Relaxed structures from a DFT study of these cases:
- the reaction Hf(CO)* + CO(g) → Hf(CO)2* at a top Hf atom (originally bonded to already come out onto the surface, 6.3 Å from its site, and has 6 F) on fluorinated monoclinic HfO2(-111), with 18.3 F per nm²
- the reaction Hf(CO)2* + 4 F* → Hf vacancy + HfF4(CO)2(g) at a top Hf atom (originally bonded to already come out onto the surface, 6.3 Å from its site, and has 6 F) on fluorinated monoclinic HfO2(-111), with 18.3 F per nm²
- the reaction Hf* + 4 F* → Hf vacancy + HfF4(g) at a top Hf atom (originally bonded to already come out onto the surface, 6.3 Å from its site, and has 6 F) on fluorinated monoclinic HfO2(-111), with 18.3 F per nm²
- the reaction Hf* + 4 F* + 2 CO(g) → Hf vacancy + HfF4(CO)2(g) at a top Hf atom (originally bonded to already come out onto the surface, 6.3 Å from its site, and has 6 F) on fluorinated monoclinic HfO2(-111), with 18.3 F per nm²
- a top Hf atom (originally bonded to already come out onto the surface, 6.3 Å from its site, and has 6 F) carrying 1 CO on fluorinated monoclinic HfO2(-111), with 18.3 F per nm²
- a top Hf atom (originally bonded to already come out onto the surface, 6.3 Å from its site, and has 6 F) carrying 2 CO on fluorinated monoclinic HfO2(-111), with 18.3 F per nm²

They can include metastable forms and reference structures, such as a clean host or a free molecule. Learned potentials proposed many of the starting structures, and made any amorphous part.

A slab (C2F48Hf36O50), relaxed in r2SCAN+rVV10 with the first 48 atoms held:
136
Lattice="11.8704 0 0 -4.9449 11.0328 0 0 0 30" pbc="T T F"
F 9.338 1.95 6.002
F 3.736 5.632 6
F -1.868 9.308 6
F 6.496 1.331 6.55
F 0.893 5.012 6.549
F 7.156 8.689 6.55
F 2.478 2.904 6.79
F 8.741 6.584 6.793
F 3.136 10.257 6.793
F -0.059 2.375 6.91
F 6.208 6.051 6.912
F 0.603 9.726 6.913
F 7.902 3.656 7.112
F 2.297 7.333 7.113
F -3.308 11.009 7.113
F 10.588 0.273 7.436
F 4.982 3.952 7.436
F -0.624 7.63 7.437
O 4.238 0.622 7.831
Hf 9.644 2.478 7.787
O -1.368 4.301 7.831
Hf 4.039 6.155 7.787
O 4.898 7.978 7.832
Hf -1.566 9.832 7.787
Hf 6.326 0.195 8.047
Hf 0.721 3.875 8.045
Hf 6.986 7.552 8.046
Hf 3.796 2.488 8.232
Hf -1.809 6.166 8.234
Hf 4.457 9.844 8.233
F 8.348 0.873 8.5
F 2.743 4.551 8.499
F -2.862 8.229 8.502
Hf 0.484 0.349 8.714
Hf 6.749 4.027 8.713
Hf 1.143 7.705 8.713
F 1.806 2.053 8.871
O 5.873 2.157 8.941
F 8.072 5.729 8.873
O 0.267 5.835 8.941
F 2.467 9.407 8.875
O 6.533 9.512 8.942
O -0.677 2.062 9.205
O 5.588 5.74 9.205
O -0.017 9.419 9.206
O 8.494 3.226 9.455
O 2.889 6.904 9.455
O -2.716 10.583 9.456
O 3.787 2.915 10.204
O -1.781 6.589 10.163
O 4.484 10.295 10.151
O 6.578 0.222 10.465
O 1 3.841 10.499
O 7.278 7.57 10.455
O 0.217 0.262 10.808
O 6.48 3.935 10.825
O 0.863 7.607 10.813
Hf 5.47 2.005 11.125
Hf -0.072 5.642 11.102
Hf 6.156 9.315 11.07
Hf -0.281 2.302 11.247
O 4.877 7.762 11.18
O 4.196 0.437 11.302
O -1.385 4.09 11.308
Hf 5.974 5.994 11.288
Hf 0.368 9.671 11.283
Hf 8.535 3.503 11.528
Hf 2.931 7.13 11.517
Hf -2.685 10.862 11.528
O 9.632 1.693 11.569
O 4.049 5.345 11.567
O -1.58 9.063 11.563
Hf 8.333 0.115 11.666
Hf -2.849 7.479 11.68
Hf 2.746 3.783 11.823
O 2.4 9.215 11.948
O 8.03 5.578 11.971
O 1.744 1.834 12.106
O 7.212 1.896 12.343
O 1.67 5.569 12.276
O -3.99 9.264 12.333
O -1.164 6.539 12.621
O 5.06 10.153 12.595
O 4.457 2.877 12.746
F -0.227 2.598 13.287
O 0.463 9.994 13.339
O 6.005 6.297 13.362
O 3.469 7.577 13.524
O 8.572 3.716 13.59
O -2.331 10.937 13.681
O -3.196 7.321 13.821
O 3.045 10.99 13.803
F 0.039 0.097 13.918
F 0.838 7.43 13.978
O 2.291 3.587 14.059
Hf 7.74 5.482 14.105
Hf 2.171 9.076 14.078
Hf 1.377 1.698 14.34
F -0.057 4.991 14.323
Hf 7.734 2.012 14.519
F 6.359 3.76 14.505
Hf 4.994 10.678 14.52
F 5.61 1.362 14.638
Hf -1.166 6.872 14.577
F 6.185 8.82 14.618
Hf -3.52 9.296 14.555
O 9.726 1.595 14.674
Hf 4.333 3.324 14.769
O 3.898 5.251 14.976
Hf 4.826 7.023 15.016
O -1.502 8.83 14.952
Hf -0.637 10.669 14.983
Hf 1.767 5.45 15.11
F 3.244 1.645 15.35
F -2.466 5.589 15.44
F 3.846 9.249 15.429
F 6.628 6.015 15.715
F 1.105 9.648 15.707
O 0.273 2.333 15.794
F 2.569 7.207 15.779
F -3.47 10.959 15.811
F 8.518 3.194 16.124
F 0.139 6.513 16.129
F 7.675 0.898 16.177
F 8.071 8.396 16.218
F 10.541 0.061 16.489
Hf 10.383 2.224 16.589
F 4.964 3.131 16.565
F 1.876 4.458 16.691
F 4.958 7.467 16.858
F -0.785 10.84 16.865
F -1.282 3.803 17.637
C 0.11 1.465 18.33
C 8.824 1.481 18.436
O 0.988 1.202 18.972
O 8.078 1.21 19.223

A slab (C2F48Hf36O50), relaxed in r2SCAN+rVV10 with the first 48 atoms held:
136
Lattice="11.8704 0 0 -4.9449 11.0328 0 0 0 30" pbc="T T F"
F 9.338 1.95 6.002
F 3.736 5.632 6
F -1.868 9.308 6
F 6.496 1.331 6.55
F 0.893 5.012 6.549
F 7.156 8.689 6.55
F 2.478 2.904 6.79
F 8.741 6.584 6.793
F 3.136 10.257 6.793
F -0.059 2.375 6.91
F 6.208 6.051 6.912
F 0.603 9.726 6.913
F 7.902 3.656 7.112
F 2.297 7.333 7.113
F -3.308 11.009 7.113
F 10.588 0.273 7.436
F 4.982 3.952 7.436
F -0.624 7.63 7.437
O 4.238 0.622 7.831
Hf 9.644 2.478 7.787
O -1.368 4.301 7.831
Hf 4.039 6.155 7.787
O 4.898 7.978 7.832
Hf -1.566 9.832 7.787
Hf 6.326 0.195 8.047
Hf 0.721 3.875 8.045
Hf 6.986 7.552 8.046
Hf 3.796 2.488 8.232
Hf -1.809 6.166 8.234
Hf 4.457 9.844 8.233
F 8.348 0.873 8.5
F 2.743 4.551 8.499
F -2.862 8.229 8.502
Hf 0.484 0.349 8.714
Hf 6.749 4.027 8.713
Hf 1.143 7.705 8.713
F 1.806 2.053 8.871
O 5.873 2.157 8.941
F 8.072 5.729 8.873
O 0.267 5.835 8.941
F 2.467 9.407 8.875
O 6.533 9.512 8.942
O -0.677 2.062 9.205
O 5.588 5.74 9.205
O -0.017 9.419 9.206
O 8.494 3.226 9.455
O 2.889 6.904 9.455
O -2.716 10.583 9.456
O 3.792 2.914 10.197
O -1.785 6.578 10.166
O 4.476 10.278 10.16
O 6.58 0.22 10.471
O 0.998 3.854 10.49
O 7.274 7.567 10.459
O 0.213 0.256 10.806
O 6.478 3.931 10.826
O 0.862 7.604 10.817
Hf 5.473 1.998 11.123
Hf -0.071 5.644 11.103
Hf 6.158 9.319 11.077
Hf -0.289 2.305 11.228
O 4.876 7.771 11.211
O 4.191 0.434 11.292
O -1.38 4.086 11.335
Hf 5.972 5.993 11.29
Hf 0.357 9.676 11.302
O 9.622 1.693 11.537
Hf 8.53 3.494 11.534
O 4.041 5.354 11.55
Hf 2.927 7.14 11.524
Hf -2.687 10.852 11.523
O -1.59 9.053 11.554
Hf 8.336 0.114 11.677
Hf -2.854 7.47 11.683
Hf 2.756 3.789 11.803
O 8.026 5.567 11.973
O 2.381 9.222 11.961
O 1.733 1.842 12.059
O 7.212 1.885 12.349
O 1.669 5.569 12.3
O -3.997 9.257 12.347
O -1.165 6.534 12.618
O 5.112 10.215 12.615
O 4.457 2.876 12.73
F -0.268 2.453 13.291
O 5.989 6.262 13.359
O 0.408 9.991 13.37
O 3.439 7.587 13.54
O 8.573 3.694 13.598
O -2.363 10.962 13.649
O -3.205 7.29 13.822
O 3.034 10.967 13.807
O 2.282 3.566 13.996
F 0.836 7.389 13.987
Hf 7.72 5.452 14.106
Hf 2.12 9.086 14.092
F -4.835 10.994 14.231
Hf 1.42 1.697 14.259
F -0.083 4.927 14.297
Hf 7.721 1.978 14.536
F 6.36 3.72 14.494
F 5.572 1.335 14.633
Hf -1.173 6.814 14.579
F 6.12 8.739 14.581
Hf -3.522 9.228 14.576
Hf 4.974 10.623 14.56
O 9.722 1.545 14.695
Hf 4.337 3.297 14.762
O 3.89 5.219 14.913
Hf 1.768 5.442 15.018
Hf 4.8 6.998 15.024
O -1.501 8.76 14.962
Hf -0.722 10.637 15.091
F 3.219 1.669 15.369
F 9.373 5.566 15.455
F 3.785 9.243 15.469
F 6.592 5.957 15.714
F 1.034 9.551 15.729
O 0.335 2.167 15.792
F 2.588 7.14 15.802
F -2.934 10.683 15.932
F 8.533 3.145 16.134
F 0.142 6.452 16.109
F 7.63 0.857 16.177
F 7.941 8.334 16.21
F 10.523 0.018 16.535
Hf 10.428 2.187 16.572
F 4.977 3.168 16.558
F 1.865 4.397 16.573
F 4.43 0.014 16.927
F 4.96 7.457 16.859
F -1.194 3.816 17.528
C 0.131 1.481 18.356
C 8.846 1.491 18.413
O 1.016 1.241 18.998
O 8.102 1.213 19.199

A slab (C2F48Hf36O50), relaxed in r2SCAN+rVV10 with the first 48 atoms held:
136
Lattice="11.8704 0 0 -4.9449 11.0328 0 0 0 30" pbc="T T F"
F 9.338 1.95 6.002
F 3.736 5.632 6
F -1.868 9.308 6
F 6.496 1.331 6.55
F 0.893 5.012 6.549
F 7.156 8.689 6.55
F 2.478 2.904 6.79
F 8.741 6.584 6.793
F 3.136 10.257 6.793
F -0.059 2.375 6.91
F 6.208 6.051 6.912
F 0.603 9.726 6.913
F 7.902 3.656 7.112
F 2.297 7.333 7.113
F -3.308 11.009 7.113
F 10.588 0.273 7.436
F 4.982 3.952 7.436
F -0.624 7.63 7.437
O 4.238 0.622 7.831
Hf 9.644 2.478 7.787
O -1.368 4.301 7.831
Hf 4.039 6.155 7.787
O 4.898 7.978 7.832
Hf -1.566 9.832 7.787
Hf 6.326 0.195 8.047
Hf 0.721 3.875 8.045
Hf 6.986 7.552 8.046
Hf 3.796 2.488 8.232
Hf -1.809 6.166 8.234
Hf 4.457 9.844 8.233
F 8.348 0.873 8.5
F 2.743 4.551 8.499
F -2.862 8.229 8.502
Hf 0.484 0.349 8.714
Hf 6.749 4.027 8.713
Hf 1.143 7.705 8.713
F 1.806 2.053 8.871
O 5.873 2.157 8.941
F 8.072 5.729 8.873
O 0.267 5.835 8.941
F 2.467 9.407 8.875
O 6.533 9.512 8.942
O -0.677 2.062 9.205
O 5.588 5.74 9.205
O -0.017 9.419 9.206
O 8.494 3.226 9.455
O 2.889 6.904 9.455
O -2.716 10.583 9.456
O 3.785 2.921 10.19
O -1.792 6.535 10.177
O 4.481 10.289 10.15
O 6.551 0.217 10.462
O 0.978 3.846 10.514
O 7.287 7.572 10.457
O 0.229 0.235 10.773
O 6.469 3.943 10.82
O 0.866 7.605 10.822
Hf 5.436 2.008 11.128
Hf -0.072 5.621 11.102
Hf 6.17 9.313 11.067
O 4.875 7.775 11.166
O 4.175 0.432 11.325
Hf -0.337 2.226 11.295
Hf 5.971 6.003 11.28
Hf 0.359 9.678 11.329
O 9.556 1.693 11.496
Hf 8.506 3.508 11.527
O -1.354 4.037 11.487
O 4.038 5.373 11.534
Hf 2.93 7.158 11.51
Hf -2.697 10.83 11.52
Hf 8.3 0.115 11.64
O -1.585 9.056 11.563
Hf -2.854 7.47 11.694
Hf 2.755 3.813 11.787
O 8.032 5.578 11.964
O 2.403 9.241 11.96
O 1.758 1.885 12.055
O 7.167 1.912 12.323
O 1.674 5.588 12.337
O -3.986 9.28 12.354
O -1.147 6.538 12.596
O 5.082 10.166 12.579
O 4.426 2.899 12.732
O -0.348 1.295 13.238
O 6.009 6.328 13.332
O 0.495 10.066 13.385
O 3.433 7.566 13.501
O 8.477 3.716 13.59
O -2.43 10.983 13.701
O 8.066 0.057 13.785
O -3.179 7.282 13.822
O 2.228 3.565 13.944
F 0.883 7.453 13.936
Hf 1.385 1.656 14.11
Hf 7.692 5.484 14.11
Hf 2.255 9.163 14.094
F -0.048 4.907 14.254
Hf 5.275 10.969 14.356
Hf 7.599 2.027 14.474
F 6.267 3.767 14.489
Hf -1.128 6.78 14.549
F 6.29 8.758 14.511
F 5.487 1.396 14.599
O 9.615 1.804 14.746
Hf -3.411 9.179 14.681
Hf 4.237 3.329 14.79
O 3.925 5.291 14.824
Hf 1.845 5.577 14.829
O -1.372 8.722 14.848
Hf 4.849 7.124 14.99
F -4.598 10.901 15.104
F 4.068 9.354 15.228
Hf -0.627 10.64 15.157
F 3.108 1.682 15.424
F -2.477 5.546 15.424
F 0.147 2.327 15.734
F 6.58 6.008 15.711
F 2.657 7.276 15.746
F 1.124 9.538 15.73
F 0.237 6.473 16.037
F -2.469 10.412 16.136
F 7.548 1.01 16.186
F 8.317 3.32 16.203
F 8.086 8.226 16.284
F 1.925 4.454 16.37
F 10.272 0.283 16.584
Hf 10.077 2.348 16.621
F 4.892 3.229 16.579
F 4.989 7.542 16.838
F 4.765 0.221 16.892
F -1.214 3.984 17.401
C -0.104 1.687 18.426
C 8.541 1.727 18.438
O 0.768 1.46 19.088
O 7.773 1.441 19.198

A slab (C2F48Hf36O50), relaxed in r2SCAN+rVV10 with the first 48 atoms held:
136
Lattice="11.8704 0 0 -4.9449 11.0328 0 0 0 30" pbc="T T F"
F 9.338 1.95 6.002
F 3.736 5.632 6
F -1.868 9.308 6
F 6.496 1.331 6.55
F 0.893 5.012 6.549
F 7.156 8.689 6.55
F 2.478 2.904 6.79
F 8.741 6.584 6.793
F 3.136 10.257 6.793
F -0.059 2.375 6.91
F 6.208 6.051 6.912
F 0.603 9.726 6.913
F 7.902 3.656 7.112
F 2.297 7.333 7.113
F -3.308 11.009 7.113
F 10.588 0.273 7.436
F 4.982 3.952 7.436
F -0.624 7.63 7.437
O 4.238 0.622 7.831
Hf 9.644 2.478 7.787
O -1.368 4.301 7.831
Hf 4.039 6.155 7.787
O 4.898 7.978 7.832
Hf -1.566 9.832 7.787
Hf 6.326 0.195 8.047
Hf 0.721 3.875 8.045
Hf 6.986 7.552 8.046
Hf 3.796 2.488 8.232
Hf -1.809 6.166 8.234
Hf 4.457 9.844 8.233
F 8.348 0.873 8.5
F 2.743 4.551 8.499
F -2.862 8.229 8.502
Hf 0.484 0.349 8.714
Hf 6.749 4.027 8.713
Hf 1.143 7.705 8.713
F 1.806 2.053 8.871
O 5.873 2.157 8.941
F 8.072 5.729 8.873
O 0.267 5.835 8.941
F 2.467 9.407 8.875
O 6.533 9.512 8.942
O -0.677 2.062 9.205
O 5.588 5.74 9.205
O -0.017 9.419 9.206
O 8.494 3.226 9.455
O 2.889 6.904 9.455
O -2.716 10.583 9.456
O 3.785 2.917 10.191
O -1.786 6.573 10.17
O 4.49 10.311 10.154
O 6.577 0.206 10.469
O 1.006 3.846 10.509
O 7.278 7.558 10.471
O 0.217 0.26 10.802
O 6.477 3.947 10.811
O 0.874 7.62 10.813
Hf 5.453 2.008 11.115
Hf -0.065 5.642 11.106
Hf 6.151 9.314 11.073
O 4.869 7.769 11.171
O 4.192 0.418 11.299
Hf -0.267 2.304 11.254
O -1.377 4.089 11.296
Hf 5.971 5.994 11.29
Hf 0.372 9.67 11.284
Hf 8.544 3.511 11.516
Hf 2.93 7.131 11.51
Hf -2.682 10.852 11.503
O 9.66 1.695 11.615
O 4.051 5.353 11.569
O -1.58 9.053 11.562
Hf 8.347 0.132 11.675
Hf -2.842 7.456 11.7
Hf 2.764 3.79 11.841
O 8.006 5.541 12.009
O 2.431 9.235 11.959
O 1.755 1.827 12.074
O 7.226 1.92 12.263
O 1.67 5.592 12.276
O -3.965 9.266 12.3
O -1.136 6.551 12.629
O 5.062 10.144 12.609
O 4.44 2.827 12.712
F -0.223 2.619 13.318
O 0.475 9.971 13.343
O 5.98 6.372 13.358
O 3.432 7.523 13.54
O 8.714 3.684 13.62
O -2.311 10.904 13.737
O -3.21 7.317 13.813
O 8.052 0.055 13.855
O 2.341 3.649 14.005
Hf 2.235 9.142 14.047
O 0.175 0.079 14.085
Hf 7.657 5.388 14.123
F 0.899 7.459 14.061
Hf 1.415 1.696 14.251
F -0.023 5.022 14.341
Hf 7.679 2.121 14.422
O 6.404 3.762 14.446
Hf -3.523 9.306 14.44
F 6.245 8.755 14.501
Hf 5.21 10.758 14.511
F 5.644 1.296 14.634
Hf -1.182 6.835 14.597
F 9.748 1.642 14.843
Hf 4.46 3.35 14.786
O 3.974 5.278 14.998
Hf 1.848 5.519 15.025
Hf 4.849 7.066 14.988
O -1.508 8.804 14.978
Hf -0.61 10.649 14.998
F 3.283 1.595 15.275
F 3.958 9.241 15.299
F 9.333 5.563 15.449
F 6.553 6.029 15.743
F 1.22 9.751 15.708
F 0.608 2.207 15.881
F 2.758 7.195 15.908
F 0.134 6.575 16.139
F 7.98 8.102 16.193
F -3.541 10.405 16.21
F 7.643 1.919 16.312
F 5.785 10.497 16.48
F 4.812 3.095 16.636
F 1.848 4.546 16.612
F 5.415 7.933 16.807
F -0.822 10.745 16.885
Hf 7.017 9.224 17.675
C -2.464 8.974 18.448
F -4.549 10.711 18.815
C 4.844 9.527 18.919
F 7.049 7.843 18.981
O -1.489 8.778 18.961
O 3.896 9.636 19.505

A slab (C2F48Hf36O50), relaxed in r2SCAN+rVV10 with the first 48 atoms held:
136
Lattice="11.8704 0 0 -4.9449 11.0328 0 0 0 30" pbc="T T F"
F 9.338 1.95 6.002
F 3.736 5.632 6
F -1.868 9.308 6
F 6.496 1.331 6.55
F 0.893 5.012 6.549
F 7.156 8.689 6.55
F 2.478 2.904 6.79
F 8.741 6.584 6.793
F 3.136 10.257 6.793
F -0.059 2.375 6.91
F 6.208 6.051 6.912
F 0.603 9.726 6.913
F 7.902 3.656 7.112
F 2.297 7.333 7.113
F -3.308 11.009 7.113
F 10.588 0.273 7.436
F 4.982 3.952 7.436
F -0.624 7.63 7.437
O 4.238 0.622 7.831
Hf 9.644 2.478 7.787
O -1.368 4.301 7.831
Hf 4.039 6.155 7.787
O 4.898 7.978 7.832
Hf -1.566 9.832 7.787
Hf 6.326 0.195 8.047
Hf 0.721 3.875 8.045
Hf 6.986 7.552 8.046
Hf 3.796 2.488 8.232
Hf -1.809 6.166 8.234
Hf 4.457 9.844 8.233
F 8.348 0.873 8.5
F 2.743 4.551 8.499
F -2.862 8.229 8.502
Hf 0.484 0.349 8.714
Hf 6.749 4.027 8.713
Hf 1.143 7.705 8.713
F 1.806 2.053 8.871
O 5.873 2.157 8.941
F 8.072 5.729 8.873
O 0.267 5.835 8.941
F 2.467 9.407 8.875
O 6.533 9.512 8.942
O -0.677 2.062 9.205
O 5.588 5.74 9.205
O -0.017 9.419 9.206
O 8.494 3.226 9.455
O 2.889 6.904 9.455
O -2.716 10.583 9.456
O 3.784 2.913 10.192
O -1.785 6.575 10.169
O 4.482 10.304 10.159
O 6.58 0.207 10.471
O 1.006 3.852 10.517
O 7.277 7.557 10.467
O 0.216 0.259 10.801
O 6.481 3.943 10.815
O 0.872 7.616 10.816
Hf 5.457 2.007 11.114
Hf -0.066 5.645 11.112
Hf 6.144 9.315 11.068
O 4.872 7.77 11.172
O 4.196 0.419 11.29
Hf -0.272 2.302 11.255
O -1.374 4.085 11.307
Hf 5.97 5.989 11.292
Hf 0.374 9.671 11.294
Hf 8.545 3.501 11.519
Hf 2.93 7.141 11.515
Hf -2.676 10.852 11.493
O 9.654 1.69 11.604
O 4.04 5.356 11.554
O -1.58 9.047 11.562
Hf 8.339 0.123 11.692
Hf -2.848 7.453 11.692
Hf 2.764 3.794 11.839
O 8.028 5.54 12.002
O 2.415 9.241 11.973
O 1.75 1.825 12.071
O 7.221 1.91 12.278
O 1.667 5.596 12.301
O -3.973 9.26 12.297
O -1.171 6.541 12.626
O 5.079 10.166 12.617
O 4.451 2.847 12.712
F -0.236 2.556 13.338
O 5.981 6.298 13.34
O 0.473 9.987 13.361
O 3.458 7.568 13.513
O 8.709 3.66 13.62
O -2.302 10.898 13.663
O -3.23 7.341 13.844
O 8.052 0.032 13.877
O 2.313 3.626 13.993
F 0.834 7.469 13.986
O 0.18 0.04 14.126
Hf 7.661 5.382 14.11
Hf 2.222 9.114 14.091
Hf 1.432 1.664 14.233
F -0.071 5.003 14.312
Hf 7.681 2.108 14.443
Hf -3.537 9.324 14.406
O 6.419 3.774 14.524
F 6.211 8.715 14.494
Hf 5.197 10.714 14.533
F 5.661 1.3 14.64
Hf -1.199 6.853 14.589
Hf 4.467 3.376 14.777
F 9.748 1.604 14.875
O 3.923 5.285 14.983
Hf 1.796 5.502 14.985
Hf 4.832 7.056 15.001
O -1.545 8.823 15.016
Hf -0.619 10.65 15.007
F 3.325 1.612 15.196
F 9.345 5.562 15.439
F 3.962 9.263 15.368
F 6.682 6.19 15.714
F 1.174 9.716 15.728
F 2.585 7.267 15.754
F 0.659 2.137 15.931
F -3.117 10.845 16.022
F 0.115 6.556 16.108
F 7.642 1.93 16.335
F 7.842 8.688 16.356
F 5.984 10.559 16.491
F 4.714 3.111 16.649
F 1.805 4.532 16.584
F 4.976 7.531 16.868
F -0.692 10.903 16.907
Hf -4.187 10.321 17.735
C 2.204 1.222 18.298
O 2.792 2.103 18.65
C 6.276 8.599 18.811
F -2.945 9.409 18.822
F 11.636 0.277 19.019
O 5.763 7.92 19.536

A slab (C2F48Hf36O50), relaxed in r2SCAN+rVV10 with the first 48 atoms held:
136
Lattice="11.8704 0 0 -4.9449 11.0328 0 0 0 30" pbc="T T F"
F 9.338 1.95 6.002
F 3.736 5.632 6
F -1.868 9.308 6
F 6.496 1.331 6.55
F 0.893 5.012 6.549
F 7.156 8.689 6.55
F 2.478 2.904 6.79
F 8.741 6.584 6.793
F 3.136 10.257 6.793
F -0.059 2.375 6.91
F 6.208 6.051 6.912
F 0.603 9.726 6.913
F 7.902 3.656 7.112
F 2.297 7.333 7.113
F -3.308 11.009 7.113
F 10.588 0.273 7.436
F 4.982 3.952 7.436
F -0.624 7.63 7.437
O 4.238 0.622 7.831
Hf 9.644 2.478 7.787
O -1.368 4.301 7.831
Hf 4.039 6.155 7.787
O 4.898 7.978 7.832
Hf -1.566 9.832 7.787
Hf 6.326 0.195 8.047
Hf 0.721 3.875 8.045
Hf 6.986 7.552 8.046
Hf 3.796 2.488 8.232
Hf -1.809 6.166 8.234
Hf 4.457 9.844 8.233
F 8.348 0.873 8.5
F 2.743 4.551 8.499
F -2.862 8.229 8.502
Hf 0.484 0.349 8.714
Hf 6.749 4.027 8.713
Hf 1.143 7.705 8.713
F 1.806 2.053 8.871
O 5.873 2.157 8.941
F 8.072 5.729 8.873
O 0.267 5.835 8.941
F 2.467 9.407 8.875
O 6.533 9.512 8.942
O -0.677 2.062 9.205
O 5.588 5.74 9.205
O -0.017 9.419 9.206
O 8.494 3.226 9.455
O 2.889 6.904 9.455
O -2.716 10.583 9.456
O 3.78 2.907 10.193
O -1.787 6.569 10.172
O 4.48 10.301 10.156
O 6.579 0.207 10.468
O 1.007 3.851 10.53
O 7.274 7.556 10.465
O 0.216 0.26 10.8
O 6.48 3.943 10.815
O 0.872 7.611 10.821
Hf 5.457 2.004 11.112
Hf -0.069 5.647 11.118
Hf 6.149 9.316 11.067
O 4.871 7.774 11.184
O 4.196 0.418 11.287
Hf -0.28 2.301 11.256
O -1.37 4.083 11.323
Hf 5.967 5.989 11.293
Hf 0.372 9.673 11.304
Hf 8.541 3.504 11.52
O 4.029 5.357 11.538
Hf 2.929 7.144 11.518
Hf -2.673 10.834 11.486
O 9.651 1.695 11.592
O -1.58 9.039 11.553
Hf 8.337 0.122 11.687
Hf -2.856 7.453 11.698
Hf 2.769 3.794 11.839
O 8.025 5.547 12
O 2.409 9.244 11.97
O 1.75 1.806 12.078
O 7.224 1.908 12.275
O 1.668 5.593 12.33
O -3.977 9.26 12.305
O -1.182 6.54 12.625
O 5.1 10.2 12.601
O 4.459 2.862 12.708
O 5.962 6.263 13.34
F -0.217 2.501 13.37
O 0.455 9.99 13.374
O 3.447 7.574 13.513
O 8.693 3.667 13.611
O -2.304 10.903 13.633
O 8.041 0.014 13.873
O -3.24 7.337 13.86
O 2.286 3.591 13.979
F 0.824 7.451 13.978
Hf 7.649 5.385 14.112
Hf 2.202 9.108 14.09
O 0.202 0.011 14.237
Hf 1.478 1.62 14.195
F -0.094 4.975 14.284
Hf 7.676 2.101 14.441
Hf -3.525 9.317 14.445
F 6.166 8.696 14.452
Hf 5.168 10.7 14.528
F 5.669 1.294 14.623
O 6.432 3.77 14.575
Hf -1.205 6.828 14.591
F 9.752 1.615 14.766
Hf 4.481 3.383 14.778
O 3.903 5.278 14.945
Hf 1.783 5.491 14.929
Hf 4.815 7.059 15.022
O -1.531 8.788 15.026
Hf -0.622 10.637 15.073
F 3.347 1.639 15.162
F 9.335 5.547 15.446
F 3.942 9.256 15.38
F 6.69 6.235 15.709
F 1.141 9.625 15.737
F 2.577 7.23 15.751
F -2.74 10.785 15.998
F 0.739 1.732 16.121
F 0.122 6.512 16.092
F 7.708 1.856 16.325
F 7.636 9.061 16.354
F 1.742 4.426 16.48
F 5.775 10.822 16.516
F 4.69 3.147 16.656
F 4.525 0.084 16.908
F 4.937 7.499 16.884
Hf -4.247 10.989 17.526
C 2.486 1.532 18.291
F -3.114 10.003 18.691
F -0.153 1.083 18.786
C 6.162 9.389 18.799
O 3.177 2.197 18.866
O 5.593 8.736 19.506
